Relaxed point defects in AgGa5Se8 (P1)

Each is one defect in a periodic cell, named by the atoms that it adds and removes. Nearby atoms may have rearranged, and its site needn't be the most stable one. Unless it was free, the lattice is the bulk crystal's, which may come from another functional.

One Se vacancy (Ag10Ga50Se79, charge +2), loosely relaxed in r2SCAN+rVV10:
139
Lattice="-1.2124 -11.1203 0.006 -3.1312 0.3464 -11.8385 22.1216 -5.2092 -11.8311" pbc="T T T"
Se 16.392 -11.598 -22.515
Se 16.994 -6.035 -22.512
Ga 17.513 -13.16 -21.156
Ga 18.127 -7.594 -21.159
Se 13.408 -11.266 -20.643
Se 14.006 -5.7 -20.642
Se 15.675 -14.436 -20.058
Se 16.288 -8.872 -20.064
Ga 11.812 -9.753 -19.585
Ga 12.413 -4.188 -19.578
Se 18.765 -11.819 -19.437
Se 19.373 -6.256 -19.438
Ga 14.244 -12.776 -18.966
Ga 14.852 -7.215 -18.973
Se 10.23 -10.989 -18.311
Ga 17.223 -10.291 -18.34
Se 10.817 -5.4 -18.292
Ga 17.827 -4.733 -18.342
Se 12.366 -13.901 -17.896
Se 12.973 -8.343 -17.906
Ga 19.589 -13.354 -17.723
Ga 20.223 -7.805 -17.75
Ga 8.559 -9.492 -17.549
Ga 9.168 -3.875 -17.526
Se 15.464 -11.554 -17.196
Se 16.072 -5.998 -17.2
Se 18.377 -8.98 -16.656
Se 17.749 -14.539 -16.641
Se 6.767 -10.762 -16.596
Se 7.394 -5.207 -16.568
Ga 13.933 -9.851 -16.257
Ga 14.548 -4.29 -16.26
Se 9.258 -13.589 -15.908
Se 9.902 -8.089 -15.948
Ag 5.258 -9.013 -15.396
Se 12.118 -11.19 -15.284
Se 12.728 -5.613 -15.289
Ag 5.786 -3.656 -15.194
Ga 7.662 -12.074 -14.86
Ga 19.342 -10.51 -14.916
Ga 8.371 -6.568 -14.894
Ga 19.935 -4.956 -14.921
Se 14.632 -14.053 -14.817
Se 15.23 -8.492 -14.823
Se 17.571 -11.896 -14.222
Se 3.262 -10.174 -14.151
Ga 10.675 -9.572 -14.201
Se 18.171 -6.347 -14.221
Ga 11.286 -3.982 -14.216
Se 3.622 -4.692 -14.105
Se 20.084 -14.625 -13.655
Ga 13.15 -12.669 -13.574
Se 20.699 -9.063 -13.646
Se 6.662 -7.686 -13.59
Ga 13.748 -7.108 -13.579
Se 7.276 -2.174 -13.573
Se 8.778 -10.686 -13.151
Ga 5.527 -5.672 -13.248
Se 9.424 -5.165 -13.169
Ag 15.996 -10.209 -13.004
Ag 16.604 -4.655 -13.005
Ga 4.352 -11.823 -12.817
Se 11.282 -13.901 -12.489
Se 11.903 -8.373 -12.491
Se 0.799 -4.112 -12.474
Ga 18.499 -13.249 -12.438
Se 0.231 -9.661 -12.44
Ga 19.106 -7.69 -12.435
Se 3.835 -2.051 -11.897
Ag 20.859 -16.29 -11.845
Se 14.07 -11.447 -11.783
Ag 21.478 -10.733 -11.837
Se 14.671 -5.887 -11.789
Ga 9.821 -12.189 -11.514
Ga 10.43 -6.674 -11.521
Se 16.881 -14.553 -11.258
Se 17.483 -8.991 -11.257
Ga -1.389 -8.335 -11.258
Ga -0.779 -2.707 -11.252
Se 5.648 -10.373 -11.145
Se 6.299 -4.78 -11.111
Ag 1.022 -11.477 -10.815
Se 8.568 -8.005 -10.567
Se 9.189 -2.397 -10.56
Ag 1.509 -5.549 -10.52
Ga 15.254 -13.052 -10.417
Ga 15.856 -7.489 -10.419
Ga 4.664 -3.259 -10.066
Se 11.09 -10.849 -10.04
Se -3.007 -9.563 -9.99
Se 11.676 -5.308 -10.05
Se -2.385 -3.984 -10.007
Ga 4.203 -9.237 -9.661
Se 13.464 -14.356 -9.496
Se 14.067 -8.79 -9.497
Se -0.266 -7.025 -9.537
Ga 7.132 -6.396 -9.511
Se 0.309 -1.414 -9.494
Ga 6.551 -11.934 -9.436
Se 2.289 -10.183 -8.861
Ga 9.596 -9.473 -8.826
Se 3.11 -4.542 -8.794
Ga 10.182 -3.924 -8.841
Se 5.19 -7.48 -8.396
Se 5.868 -1.914 -8.378
Ag 11.956 -12.616 -8.282
Ag 12.577 -7.044 -8.275
Ga 1.416 -2.961 -8.1
Ga 0.765 -8.493 -8.029
Se 8.293 -5.149 -7.769
Se 7.72 -10.689 -7.716
Se 10.549 -8.212 -7.071
Se -0.43 -4.245 -7.057
Se 11.132 -2.654 -7.085
Se -1.065 -9.796 -7.026
Ga 6.241 -9.015 -6.697
Ga 6.841 -3.457 -6.717
Se 2.094 -7.19 -6.422
Se 2.677 -1.624 -6.42
Se 4.392 -10.328 -5.795
Se 4.963 -4.76 -5.82
Ga -0.116 -11.23 -5.311
Se 7.535 -7.599 -5.326
Ga 0.499 -5.666 -5.327
Se 8.144 -2.166 -5.204
Ga 2.878 -8.749 -4.683
Ga 3.483 -3.166 -4.69
Se -1.219 -6.944 -4.203
Se -0.621 -1.389 -4.203
Ga 5.398 -11.834 -4.058
Ga 5.925 -6.313 -4.145
Se 1.029 -9.911 -3.625
Se 1.649 -4.376 -3.627
Se 4.173 -7.557 -3.017
Se 4.78 -1.948 -3.034
Ga 2.03 -11.455 -1.924
Ga 2.606 -5.946 -1.917
Se 0.837 -7.308 -1.183
Se 1.468 -1.708 -1.204

One Se vacancy (Ag10Ga50Se79, charge -2), loosely relaxed in r2SCAN+rVV10:
139
Lattice="-1.2124 -11.1203 0.006 -3.1312 0.3464 -11.8385 22.1216 -5.2092 -11.8311" pbc="T T T"
Ag 17.768 -15.926 -23.577
Ag 18.402 -10.32 -23.588
Se 16.423 -11.546 -22.456
Se 16.978 -5.984 -22.473
Ga 17.54 -13.099 -21.069
Ga 18.02 -7.468 -20.942
Se 13.376 -11.256 -20.704
Se 13.945 -5.765 -20.617
Se 15.768 -14.392 -19.986
Se 16.148 -8.608 -19.772
Ga 12.417 -4.151 -19.676
Ga 11.749 -9.811 -19.621
Se 18.777 -11.707 -19.383
Se 19.206 -6.102 -19.225
Ga 14.232 -12.789 -19.051
Ga 14.624 -6.876 -18.482
Se 10.831 -5.398 -18.379
Se 10.18 -11.074 -18.347
Ga 17.167 -10.212 -18.293
Se 12.505 -14.082 -17.952
Se 12.786 -8.441 -17.896
Ga 17.489 -4.654 -17.923
Ga 19.659 -13.28 -17.707
Ga 20.187 -7.702 -17.702
Ga 8.552 -9.54 -17.539
Ga 9.159 -3.943 -17.548
Se 15.422 -11.557 -17.224
Ga 15.069 -4.826 -16.914
Se 17.88 -14.411 -16.577
Se 6.76 -10.83 -16.613
Se 18.393 -8.957 -16.59
Se 7.38 -5.262 -16.627
Ga 13.877 -9.871 -16.304
Se 9.243 -13.66 -15.938
Se 9.822 -8.104 -15.932
Ag 5.263 -9.063 -15.399
Se 12.781 -5.657 -15.375
Ag 5.866 -3.512 -15.406
Se 12.117 -11.254 -15.319
Se 14.582 -14.307 -15.051
Ga 7.654 -12.143 -14.867
Ga 19.385 -10.472 -14.881
Se 15.206 -8.446 -14.945
Ga 8.253 -6.565 -14.86
Ga 20.001 -4.843 -14.904
Ga 11.323 -4.111 -14.301
Se 17.615 -11.843 -14.166
Se 3.27 -10.268 -14.192
Ga 10.679 -9.618 -14.246
Se 18.247 -6.273 -14.219
Se 3.862 -4.699 -14.193
Ga 13.188 -12.898 -13.735
Ga 13.696 -7.082 -13.669
Se 20.158 -14.58 -13.557
Se 20.749 -9.031 -13.604
Se 6.666 -7.79 -13.582
Se 7.279 -2.243 -13.588
Se 8.792 -10.745 -13.181
Se 9.407 -5.18 -13.184
Ag 15.975 -10.117 -13.069
Ag 16.581 -4.603 -13.04
Ga 4.392 -11.864 -12.792
Ga 4.99 -6.295 -12.794
Se 11.272 -13.989 -12.552
Se 11.891 -8.402 -12.529
Ga 18.537 -13.204 -12.388
Se 0.238 -9.664 -12.381
Ga 19.141 -7.643 -12.417
Se 0.798 -4.076 -12.334
Se 14.081 -11.548 -11.982
Se 3.213 -7.607 -11.871
Se 3.818 -2.041 -11.869
Se 14.683 -5.943 -11.838
Ga 9.816 -12.277 -11.578
Ga 10.411 -6.701 -11.565
Se 16.89 -14.543 -11.276
Se 17.496 -8.976 -11.291
Se 5.654 -10.432 -11.156
Ga -1.334 -8.256 -11.193
Se 6.248 -4.869 -11.151
Ga -0.804 -2.678 -11.154
Ag 1.789 -5.804 -10.662
Ag 1.146 -11.381 -10.646
Se 8.56 -7.998 -10.559
Se 9.171 -2.441 -10.567
Ga 15.237 -13.047 -10.481
Ga 15.842 -7.517 -10.412
Se 11.056 -10.9 -10.098
Ga 4.057 -8.896 -10.089
Se 11.664 -5.355 -10.068
Ga 4.654 -3.328 -10.084
Se -2.962 -9.481 -9.931
Se -2.472 -3.847 -9.864
Se 13.428 -14.337 -9.585
Se 14.035 -8.875 -9.579
Ga 6.503 -11.945 -9.479
Se -0.256 -6.905 -9.476
Ga 7.101 -6.385 -9.478
Se 0.305 -1.333 -9.453
Ga 9.572 -9.515 -8.863
Ga 10.17 -3.96 -8.863
Se 2.456 -10.072 -8.77
Se 3.048 -4.496 -8.761
Se 5.223 -7.506 -8.412
Se 5.836 -1.943 -8.414
Ag 11.902 -12.651 -8.329
Ag 12.595 -7.107 -8.308
Ga 0.827 -8.463 -8.087
Ga 1.407 -2.893 -8.082
Se 7.706 -10.724 -7.756
Se 8.306 -5.17 -7.757
Se 10.563 -8.28 -7.108
Se 11.122 -2.705 -7.104
Se -1.006 -9.729 -7.015
Se -0.432 -4.15 -6.994
Ga 6.222 -9.023 -6.77
Ga 6.83 -3.465 -6.775
Se 2.102 -7.138 -6.397
Se 2.707 -1.581 -6.402
Se 4.378 -10.308 -5.788
Se 4.987 -4.753 -5.801
Ga -0.079 -11.178 -5.302
Se 7.517 -7.662 -5.334
Ga 0.539 -5.594 -5.302
Se 8.118 -2.102 -5.335
Ga 2.899 -8.7 -4.674
Ga 3.518 -3.142 -4.685
Se -1.154 -6.874 -4.169
Se -0.582 -1.318 -4.171
Ga 5.389 -11.856 -4.101
Ga 5.998 -6.293 -4.109
Se 1.07 -9.894 -3.589
Se 1.688 -4.314 -3.594
Se 4.183 -7.502 -3.008
Se 4.796 -1.958 -3.01
Ga 2.052 -11.458 -1.869
Ga 2.661 -5.873 -1.865
Se 0.881 -7.236 -1.13
Se 1.471 -1.689 -1.145

One Se vacancy (Ag10Ga50Se79, charge +1, atomic moments summing to 0.6 μB), loosely relaxed in r2SCAN+rVV10:
139
Lattice="-1.2124 -11.1203 0.006 -3.1312 0.3464 -11.8385 22.1216 -5.2092 -11.8311" pbc="T T T"
Se 16.387 -11.601 -22.526
Se 16.985 -6.031 -22.524
Ga 17.516 -13.159 -21.165
Ga 18.117 -7.592 -21.17
Se 13.408 -11.26 -20.646
Se 14.001 -5.694 -20.644
Se 15.671 -14.434 -20.062
Se 16.275 -8.871 -20.069
Ga 11.805 -9.752 -19.585
Ga 12.403 -4.183 -19.577
Se 18.749 -11.814 -19.434
Se 19.365 -6.255 -19.448
Ga 14.242 -12.773 -18.97
Ga 14.846 -7.21 -18.978
Se 10.237 -10.99 -18.304
Ga 17.214 -10.286 -18.344
Se 10.828 -5.403 -18.286
Ga 17.824 -4.734 -18.346
Se 12.367 -13.898 -17.896
Se 12.973 -8.339 -17.909
Ga 20.225 -7.808 -17.761
Ga 19.571 -13.358 -17.72
Ga 8.562 -9.489 -17.536
Ga 9.17 -3.874 -17.529
Se 15.451 -11.542 -17.197
Se 16.059 -5.99 -17.203
Se 18.364 -8.968 -16.664
Se 17.717 -14.533 -16.635
Se 6.773 -10.758 -16.583
Se 7.408 -5.209 -16.578
Ga 14.54 -4.283 -16.252
Ga 13.925 -9.84 -16.249
Se 9.262 -13.59 -15.912
Se 9.913 -8.083 -15.945
Ag 5.265 -9.016 -15.35
Se 12.119 -11.188 -15.282
Se 12.722 -5.609 -15.284
Ag 5.8 -3.637 -15.207
Ga 19.336 -10.51 -14.94
Ga 8.371 -6.557 -14.89
Ga 19.932 -4.964 -14.946
Se 14.634 -14.045 -14.818
Ga 7.66 -12.078 -14.848
Se 15.232 -8.483 -14.821
Se 17.567 -11.895 -14.23
Ga 10.668 -9.57 -14.197
Se 18.164 -6.346 -14.229
Ga 11.284 -3.969 -14.21
Se 3.282 -10.217 -14.145
Se 3.626 -4.667 -14.117
Se 20.079 -14.634 -13.672
Se 20.69 -9.066 -13.659
Ga 13.142 -12.671 -13.572
Se 6.676 -7.651 -13.576
Ga 13.736 -7.107 -13.577
Se 7.303 -2.205 -13.572
Ga 5.591 -5.605 -13.267
Se 9.442 -5.162 -13.165
Se 8.787 -10.689 -13.139
Ag 16 -10.208 -13.009
Ag 16.603 -4.653 -13.01
Ga 4.404 -11.827 -12.768
Se 11.295 -13.904 -12.479
Ga 18.503 -13.254 -12.452
Se 0.213 -9.663 -12.465
Se 11.9 -8.365 -12.487
Se 0.786 -4.126 -12.483
Ga 19.105 -7.692 -12.447
Ag 20.864 -16.302 -11.863
Ag 21.48 -10.742 -11.86
Se 3.854 -2.079 -11.909
Se 14.078 -11.45 -11.786
Se 14.675 -5.888 -11.791
Ga 9.826 -12.193 -11.498
Ga 10.424 -6.667 -11.495
Se 16.88 -14.55 -11.263
Se 17.482 -8.988 -11.26
Ga -1.391 -8.325 -11.274
Ga -0.789 -2.716 -11.271
Se 5.63 -10.382 -11.162
Se 6.363 -4.741 -11.097
Ag 1.013 -11.505 -10.873
Se 8.577 -7.988 -10.545
Ag 1.429 -5.488 -10.455
Se 9.22 -2.405 -10.547
Ga 15.251 -13.054 -10.415
Ga 15.853 -7.49 -10.418
Ga 4.689 -3.262 -10.063
Se 11.1 -10.837 -10.04
Se -3.02 -9.565 -10.009
Se 11.694 -5.302 -10.041
Se -2.409 -3.985 -10.019
Se 13.459 -14.353 -9.498
Ga 6.557 -11.895 -9.496
Se 14.064 -8.791 -9.499
Se -0.363 -6.991 -9.52
Ga 7.107 -6.391 -9.47
Se 0.283 -1.415 -9.52
Ga 4.389 -9.71 -9.103
Se 2.097 -10.24 -8.834
Ga 9.587 -9.478 -8.814
Se 3.107 -4.532 -8.792
Ga 10.191 -3.921 -8.825
Se 5.205 -7.434 -8.376
Se 5.894 -1.907 -8.385
Ag 11.959 -12.602 -8.282
Ag 12.581 -7.038 -8.267
Ga 0.718 -8.498 -8.07
Ga 1.42 -2.943 -8.125
Se 8.329 -5.146 -7.753
Se 7.739 -10.693 -7.722
Se 9.94 -13.761 -7.075
Se 10.566 -8.216 -7.068
Se -0.431 -4.233 -7.065
Se -1.124 -9.786 -7.025
Ga 6.288 -8.929 -6.749
Ga 6.853 -3.459 -6.73
Se 2.065 -7.197 -6.451
Se 2.678 -1.626 -6.429
Se 4.45 -10.292 -5.803
Se 4.968 -4.758 -5.833
Ga -0.118 -11.224 -5.346
Se 7.582 -7.596 -5.283
Ga 0.501 -5.673 -5.343
Se 8.148 -2.169 -5.209
Ga 2.884 -8.753 -4.718
Ga 3.477 -3.174 -4.707
Se -1.233 -6.935 -4.212
Se -0.625 -1.386 -4.22
Ga 5.41 -11.832 -4.065
Ga 5.954 -6.302 -4.149
Se 1.024 -9.916 -3.656
Se 1.633 -4.377 -3.639
Se 4.768 -1.945 -3.054
Se 4.168 -7.546 -3.05
Ga 2.02 -11.46 -1.944
Ga 2.601 -5.954 -1.949
Se 0.825 -7.313 -1.21
Se 1.453 -1.721 -1.228

One Se vacancy (Ag10Ga50Se79, charge -1, atomic moments summing to 0.7 μB), relaxed in r2SCAN+rVV10:
139
Lattice="-1.2124 -11.1203 0.006 -3.1312 0.3464 -11.8385 22.1216 -5.2092 -11.8311" pbc="T T T"
Ag 17.779 -15.931 -23.59
Ag 18.387 -10.344 -23.579
Se 16.977 -5.983 -22.491
Se 16.411 -11.569 -22.433
Ga 17.535 -13.131 -21.061
Ga 18.039 -7.483 -20.999
Se 13.374 -11.251 -20.69
Se 13.961 -5.729 -20.608
Se 15.706 -14.412 -19.972
Se 16.172 -8.627 -19.803
Ga 12.392 -4.145 -19.658
Ga 11.766 -9.775 -19.612
Se 18.767 -11.735 -19.385
Se 19.183 -6.124 -19.225
Ga 14.204 -12.772 -19.02
Ga 14.707 -6.904 -18.57
Se 10.822 -5.405 -18.374
Se 10.205 -11.036 -18.34
Ga 17.182 -10.227 -18.294
Ga 17.522 -4.665 -17.976
Se 12.45 -14.042 -17.928
Se 12.839 -8.391 -17.885
Ga 19.64 -13.306 -17.702
Ga 20.204 -7.723 -17.696
Ga 9.145 -3.936 -17.56
Ga 8.546 -9.522 -17.541
Se 15.423 -11.546 -17.217
Ga 14.947 -4.752 -16.788
Se 6.764 -10.823 -16.621
Se 18.391 -8.962 -16.593
Se 7.376 -5.257 -16.635
Se 17.82 -14.413 -16.543
Ga 13.89 -9.855 -16.287
Se 9.241 -13.645 -15.96
Se 9.828 -8.095 -15.938
Ag 5.262 -9.061 -15.398
Se 12.811 -5.673 -15.403
Ag 5.862 -3.507 -15.406
Se 12.12 -11.236 -15.326
Se 14.625 -14.283 -15.027
Ga 7.645 -12.137 -14.87
Ga 19.388 -10.49 -14.894
Se 15.241 -8.445 -14.936
Ga 8.247 -6.558 -14.869
Ga 19.984 -4.866 -14.89
Ga 11.34 -4.081 -14.336
Se 17.607 -11.85 -14.165
Se 3.27 -10.265 -14.194
Ga 10.669 -9.605 -14.245
Se 18.223 -6.293 -14.225
Se 3.864 -4.7 -14.192
Ga 13.178 -12.866 -13.741
Ga 13.73 -7.094 -13.656
Se 20.144 -14.588 -13.563
Se 20.741 -9.053 -13.6
Se 6.674 -7.787 -13.584
Se 7.282 -2.243 -13.589
Se 8.798 -10.747 -13.184
Se 9.446 -5.174 -13.219
Ag 16.001 -10.115 -13.049
Ag 16.599 -4.613 -13.019
Ga 4.391 -11.861 -12.793
Ga 4.991 -6.295 -12.792
Se 11.29 -13.985 -12.571
Se 11.906 -8.39 -12.541
Ga 18.537 -13.212 -12.386
Se 0.233 -9.673 -12.369
Ga 19.141 -7.655 -12.427
Se 0.802 -4.094 -12.334
Se 14.097 -11.536 -11.987
Se 3.214 -7.608 -11.871
Se 3.819 -2.042 -11.868
Se 14.691 -5.932 -11.826
Ga 9.813 -12.277 -11.575
Ga 10.415 -6.69 -11.567
Se 16.891 -14.54 -11.263
Se 17.509 -8.977 -11.271
Se 5.65 -10.43 -11.156
Ga -1.339 -8.264 -11.193
Se 6.254 -4.867 -11.155
Ga -0.788 -2.688 -11.163
Ag 1.147 -11.391 -10.634
Se 8.566 -7.989 -10.572
Ag 1.786 -5.818 -10.648
Se 9.168 -2.442 -10.578
Ga 15.233 -13.043 -10.476
Ga 15.848 -7.517 -10.408
Se 11.063 -10.895 -10.108
Ga 4.052 -8.895 -10.085
Se 11.663 -5.336 -10.075
Ga 4.656 -3.33 -10.084
Se -2.972 -9.502 -9.925
Se -2.461 -3.867 -9.873
Se 13.427 -14.331 -9.578
Se 14.041 -8.859 -9.573
Ga 6.501 -11.942 -9.481
Se -0.272 -6.913 -9.472
Ga 7.098 -6.382 -9.481
Se 0.292 -1.338 -9.447
Ga 9.567 -9.513 -8.875
Ga 10.158 -3.951 -8.865
Se 2.449 -10.073 -8.763
Se 3.047 -4.499 -8.758
Se 5.224 -7.507 -8.412
Se 5.836 -1.943 -8.416
Ag 11.918 -12.623 -8.318
Ag 12.578 -7.091 -8.319
Ga 0.818 -8.467 -8.084
Ga 1.411 -2.894 -8.083
Se 7.71 -10.723 -7.762
Se 8.307 -5.169 -7.758
Se 10.561 -8.274 -7.121
Se 11.131 -2.691 -7.118
Se -1.024 -9.743 -7.004
Se -0.434 -4.159 -6.994
Ga 6.222 -9.024 -6.771
Ga 6.828 -3.463 -6.774
Se 2.096 -7.144 -6.398
Se 2.699 -1.585 -6.396
Se 4.377 -10.313 -5.793
Se 4.986 -4.758 -5.803
Ga -0.073 -11.18 -5.291
Se 7.516 -7.663 -5.335
Ga 0.54 -5.607 -5.3
Se 8.12 -2.1 -5.338
Ga 2.903 -8.707 -4.676
Ga 3.519 -3.151 -4.684
Se -1.169 -6.893 -4.174
Se -0.596 -1.315 -4.17
Ga 5.391 -11.854 -4.103
Ga 5.999 -6.293 -4.108
Se 1.069 -9.895 -3.583
Se 1.681 -4.324 -3.592
Se 4.183 -7.51 -3.009
Se 4.795 -1.96 -3.012
Ga 2.056 -11.463 -1.87
Ga 2.661 -5.887 -1.869
Se 0.874 -7.244 -1.128
Se 1.474 -1.699 -1.149

One Ga vacancy (Ag10Ga49Se80, charge -3), relaxed in r2SCAN+rVV10:
139
Lattice="-1.2124 -11.1203 0.006 -3.1312 0.3464 -11.8385 22.1216 -5.2092 -11.8311" pbc="T T T"
Se 16.368 -11.601 -22.557
Se 17.011 -6.033 -22.513
Ga 17.575 -13.006 -21.068
Ga 18.144 -7.585 -21.141
Se 13.411 -11.265 -20.631
Se 14.001 -5.69 -20.65
Se 15.684 -14.433 -20.061
Se 16.279 -8.853 -20.052
Ga 11.824 -9.75 -19.584
Ga 12.439 -4.164 -19.581
Se 19.357 -6.245 -19.44
Se 18.753 -11.887 -19.338
Ga 14.313 -12.786 -18.962
Ga 14.865 -7.212 -18.981
Ga 17.346 -10.311 -18.41
Se 10.224 -10.968 -18.305
Se 10.838 -5.39 -18.309
Ga 17.878 -4.671 -18.277
Se 12.38 -13.882 -17.896
Se 12.959 -8.331 -17.911
Ga 20.244 -7.793 -17.755
Ga 8.557 -9.468 -17.524
Ga 9.163 -3.901 -17.524
Se 15.473 -11.506 -17.212
Se 16.042 -5.998 -17.223
Se 17.757 -14.521 -16.684
Se 18.394 -8.964 -16.668
Se 6.782 -10.781 -16.608
Se 7.389 -5.219 -16.612
Ga 13.947 -9.857 -16.285
Ga 14.581 -4.285 -16.278
Se 9.246 -13.602 -15.907
Se 9.852 -8.048 -15.91
Ag 5.247 -9.034 -15.393
Ag 5.845 -3.472 -15.405
Se 12.111 -11.172 -15.28
Se 12.734 -5.594 -15.281
Ga 19.826 -4.917 -15.075
Ga 19.512 -10.563 -15.016
Se 14.641 -14.033 -14.819
Ga 7.637 -12.087 -14.843
Se 15.215 -8.507 -14.805
Ga 8.249 -6.524 -14.848
Se 17.636 -11.849 -14.255
Se 3.282 -10.266 -14.199
Ga 10.656 -9.564 -14.209
Se 18.151 -6.379 -14.201
Se 3.882 -4.71 -14.209
Ga 11.264 -3.994 -14.21
Se 20.039 -14.699 -13.698
Ga 13.146 -12.676 -13.578
Se 20.715 -9.052 -13.623
Se 6.687 -7.77 -13.584
Ga 13.744 -7.111 -13.584
Se 7.287 -2.218 -13.59
Se 8.786 -10.704 -13.145
Se 9.398 -5.143 -13.148
Ag 16.048 -10.242 -13.004
Ag 16.606 -4.666 -13.021
Ga 4.381 -11.848 -12.775
Ga 4.988 -6.284 -12.781
Se 11.269 -13.911 -12.486
Ga 18.547 -13.245 -12.508
Se 11.873 -8.349 -12.495
Se 0.233 -9.692 -12.382
Ga 19.141 -7.687 -12.446
Se 0.838 -4.14 -12.395
Se 3.23 -7.615 -11.888
Se 3.827 -2.053 -11.885
Ag 20.9 -16.264 -11.838
Se 14.065 -11.445 -11.789
Ag 21.506 -10.741 -11.829
Se 14.65 -5.886 -11.788
Ga 9.782 -12.223 -11.506
Ga 10.39 -6.663 -11.506
Se 16.878 -14.527 -11.297
Se 5.664 -10.416 -11.157
Se 17.478 -8.973 -11.246
Ga -1.343 -8.276 -11.185
Ga -0.736 -2.725 -11.213
Se 6.259 -4.853 -11.149
Ag 1.754 -5.842 -10.66
Ag 1.169 -11.377 -10.641
Se 8.548 -7.968 -10.534
Se 9.156 -2.412 -10.538
Ga 15.275 -13.045 -10.427
Ga 15.858 -7.485 -10.424
Ga 4.031 -8.896 -10.083
Ga 4.631 -3.329 -10.08
Se 11.045 -10.858 -10.04
Se -3.031 -9.485 -9.987
Se 11.656 -5.301 -10.039
Se -2.378 -3.985 -9.981
Se 13.468 -14.336 -9.494
Ga 6.462 -11.919 -9.458
Se 14.061 -8.789 -9.494
Se -0.224 -6.997 -9.464
Ga 7.072 -6.355 -9.454
Se 0.344 -1.387 -9.502
Se 2.497 -10.102 -8.773
Ga 9.534 -9.482 -8.823
Se 3.056 -4.529 -8.785
Ga 10.146 -3.922 -8.826
Se 5.218 -7.5 -8.407
Se 5.825 -1.948 -8.402
Ag 11.961 -12.598 -8.277
Ag 12.573 -7.038 -8.271
Ga 1.405 -2.928 -8.066
Ga 0.74 -8.612 -8.009
Se 7.686 -10.703 -7.741
Se 8.306 -5.148 -7.738
Se 10.55 -8.228 -7.088
Se 11.155 -2.664 -7.091
Se -1.038 -9.765 -6.985
Se -0.397 -4.227 -7.02
Ga 6.178 -9.015 -6.741
Ga 6.801 -3.459 -6.741
Se 2.083 -7.174 -6.404
Se 2.717 -1.633 -6.396
Se 4.359 -10.318 -5.783
Se 4.985 -4.775 -5.794
Ga -0.128 -11.185 -5.399
Se 7.504 -7.654 -5.335
Se 8.111 -2.08 -5.339
Ga 0.465 -5.698 -5.243
Ga 2.829 -8.708 -4.681
Ga 3.489 -3.167 -4.68
Se -1.227 -6.942 -4.28
Se -0.62 -1.363 -4.225
Ga 5.358 -11.85 -4.097
Ga 5.959 -6.315 -4.095
Se 1.045 -9.956 -3.613
Se 1.688 -4.353 -3.608
Se 4.169 -7.545 -3.014
Se 4.801 -1.978 -3.017
Ga 2.038 -11.456 -1.891
Ga 2.626 -5.906 -1.889
Se 0.878 -7.31 -1.166
Se 1.49 -1.726 -1.17
